Relaxed surfaces of Cs2NiTe2 (Pbam)

Miller indices refer to the conventional cell with roughly a = 13.2 Å, b = 6.8 Å, c = 3.9 Å. A slab's termination, or an adsorbate's site, needn't be the most stable one. Unless it was free, the lattice is the bulk crystal's, which may come from another functional.

A (100) slab (4 Cs, 2 Ni and 4 Te atoms), relaxed in r2SCAN+rVV10:
10
Lattice="3.8864 0 0 0 6.8423 0 0 0 26.8964" pbc="T T F"
Cs 0 0.884 8.266
Te 1.943 4.406 8.796
Ni 0 3.438 10.133
Te 1.943 2.416 11.425
Cs 0 5.961 12.121
Cs 0 2.54 14.775
Te 1.943 5.837 15.472
Ni 0 0.017 16.764
Te 1.943 0.985 18.1
Cs 0 4.305 18.63

A (201) slab (16 Cs, 8 Ni and 16 Te atoms), relaxed in r2SCAN+rVV10:
40
Lattice="6.8423 0 0 0 15.3246 0 0 0 28.4551" pbc="T T F"
Cs 2.46 2.228 7.789
Cs 0.961 9.89 7.789
Te 0.777 5.96 8.048
Te 2.644 13.622 8.048
Ni 0.188 4.138 9.496
Ni 3.233 11.8 9.496
Cs 4.122 5.88 9.832
Cs 6.141 13.543 9.832
Te 5.95 2.025 10.186
Te 4.313 9.687 10.186
Cs 2.643 0.27 11.424
Cs 0.778 7.932 11.424
Te 1.125 4.034 11.712
Te 2.296 11.696 11.712
Ni 0.068 1.958 12.593
Ni 3.353 9.62 12.593
Cs 4.366 3.65 13.476
Te 4.42 7.53 13.512
Cs 5.898 11.312 13.476
Te 5.844 15.192 13.512
Te 0.998 2.104 14.943
Te 2.423 9.766 14.943
Cs 0.944 5.984 14.98
Cs 2.477 13.646 14.98
Ni 6.774 0.013 15.862
Ni 3.489 7.676 15.862
Te 4.546 5.599 16.743
Te 5.718 13.262 16.743
Cs 4.199 1.701 17.031
Cs 6.064 9.363 17.031
Te 2.529 7.609 18.269
Te 0.892 15.271 18.269
Cs 0.701 3.753 18.623
Cs 2.72 11.415 18.623
Ni 3.609 5.495 18.959
Ni 6.654 13.158 18.959
Te 4.198 3.674 20.407
Te 6.065 11.336 20.407
Cs 5.881 7.406 20.666
Cs 4.382 15.068 20.666

A (601) slab (24 Cs, 12 Ni and 24 Te atoms), relaxed in r2SCAN+rVV10 with the first 20 atoms held:
60
Lattice="6.8423 0 0 0 26.7987 0 0 0 26.3826" pbc="T T F"
Cs 5.99 1.091 12.021
Cs 4.274 14.491 12.021
Te 5.844 7.812 12.057
Te 4.42 21.211 12.057
Ni 0 10.145 12.234
Ni 3.421 23.544 12.234
Cs 2.569 5.799 12.447
Te 0.998 12.478 12.41
Cs 0.852 19.198 12.447
Te 2.423 25.877 12.41
Cs 4.274 11.109 13.936
Cs 5.99 24.508 13.936
Te 5.844 4.43 13.972
Te 4.42 17.829 13.972
Ni 0 6.763 14.149
Ni 3.421 20.163 14.149
Te 0.998 9.097 14.326
Te 2.423 22.496 14.326
Cs 2.569 2.417 14.362
Cs 0.852 15.817 14.362
Cs 6.045 7.868 8.11
Cs 4.219 21.267 8.11
Te 4.138 1.427 8.271
Cs 2.721 13.198 8.298
Te 6.125 14.827 8.271
Cs 0.7 26.598 8.298
Te 2.625 6.013 8.564
Te 0.796 19.412 8.564
Ni 3.071 3.61 8.743
Ni 0.35 17.009 8.743
Cs 6.128 4.455 9.969
Te 5.914 11.192 10.037
Cs 4.135 17.855 9.969
Te 4.349 24.591 10.037
Ni 3.355 0.104 10.331
Ni 0.066 13.503 10.331
Cs 2.601 9.323 10.567
Cs 0.82 22.722 10.567
Te 2.43 2.383 10.708
Te 0.992 15.782 10.708
Te 5.851 1.126 15.675
Te 4.413 14.525 15.675
Cs 4.241 7.585 15.816
Cs 6.023 20.984 15.816
Ni 6.776 3.405 16.052
Ni 3.488 16.805 16.052
Te 0.928 5.716 16.346
Te 2.493 19.115 16.346
Cs 0.714 12.453 16.414
Cs 2.707 25.852 16.414
Ni 3.771 13.298 17.639
Ni 6.492 26.698 17.639
Te 4.217 10.895 17.818
Te 6.046 24.295 17.818
Te 0.717 2.081 18.111
Cs 4.121 3.71 18.084
Te 2.704 15.481 18.111
Cs 6.142 17.109 18.084
Cs 0.798 9.04 18.272
Cs 2.623 22.44 18.272

A (110) slab (12 Cs, 6 Ni and 12 Te atoms), relaxed in r2SCAN+rVV10:
30
Lattice="3.8864 0 0 0 14.8743 0 0 0 34.32" pbc="T T F"
Cs 0 3.731 8.514
Te 1.943 0.665 9.535
Cs 0 11.989 9.745
Te 1.943 5.827 10.856
Ni 0 7.467 10.969
Ni 0 0.036 11.054
Te 1.943 9.082 11.272
Te 1.943 14.206 12.547
Cs 0 2.909 12.577
Cs 0 11.119 13.965
Cs 0 6.924 14.194
Te 1.943 3.891 15.7
Cs 0 0.202 15.812
Te 1.943 8.973 16.854
Ni 0 3.148 17.16
Ni 0 10.585 17.16
Te 1.943 12.196 17.466
Cs 0 6.093 18.508
Te 1.943 2.404 18.62
Cs 0 14.246 20.126
Cs 0 10.051 20.355
Cs 0 3.386 21.743
Te 1.943 6.963 21.773
Te 1.943 12.088 23.048
Ni 0 6.259 23.266
Ni 0 13.703 23.351
Te 1.943 0.468 23.464
Cs 0 9.18 24.575
Te 1.943 5.631 24.785
Cs 0 2.564 25.806
